Relaxed crystal structures

V2O5 (Cmcm), relaxed in r2SCAN+rVV10:
{"group": "Cmcm", "cell": {"a": 13.857, "b": 4.569, "c": 6.064}, "sites": [["V", "8g", 0.1236, 0.1314, 0.25], ["O", "8g", 0.1307, 0.4768, 0.25], ["O", "4c", 0, 0.0387, 0.25], ["O", "8e", 0.1735, 0, 0]]}

V2O5 (C2/m), relaxed in r2SCAN+rVV10:
{"group": "C2/m", "cell": {"a": 14.379, "b": 3.544, "c": 10.21, "beta": 134.15}, "sites": [["V", "4i", 0.2529, 0, 0.3803], ["V", "4i", 0.3466, 0, 0.1705], ["O", "4i", 0.3687, 0, 0.3632], ["O", "4i", 0.1198, 0, 0.1769], ["O", "4i", 0.4871, 0, 0.2483], ["O", "4i", 0.2186, 0, 0.5404], ["O", "4i", 0.2139, 0, 0.8983]]}

V2O5 (Cmcm), relaxed in r2SCAN+rVV10:
{"group": "Cmcm", "cell": {"a": 12.232, "b": 4.718, "c": 6.242}, "sites": [["V", "8g", 0.1337, 0.1744, 0.25], ["O", "8g", 0.2077, 0.4581, 0.25], ["O", "4c", 0, 0.3222, 0.25], ["O", "8e", 0.1212, 0, 0]]}

V2O5 (C2/m), relaxed in r2SCAN+rVV10:
{"group": "C2/m", "cell": {"a": 15.1, "b": 3.45, "c": 6.997, "beta": 84.65}, "sites": [["V", "4i", 0.1554, 0, 0.9037], ["V", "4i", 0.3488, 0, 0.713], ["O", "4i", 0.2352, 0, 0.6886], ["O", "4i", 0.128, 0, 0.198], ["O", "4i", 0.3195, 0, 0.0291], ["O", "4i", 0.0613, 0, 0.8287], ["O", "4i", 0.3966, 0, 0.5045]]}

V2O5 (C2/m), relaxed in r2SCAN+rVV10:
{"group": "C2/m", "cell": {"a": 11.58, "b": 3.576, "c": 8.626, "beta": 95.95}, "sites": [["V", "4i", 0.9092, 0, 0.1888], ["V", "4i", 0.6194, 0, 0.1903], ["O", "4i", 0.7589, 0, 0.1232], ["O", "4i", 0.0798, 0, 0.1404], ["O", "4i", 0.4416, 0, 0.1396], ["O", "4i", 0.9152, 0, 0.3698], ["O", "4i", 0.6416, 0, 0.3716]]}
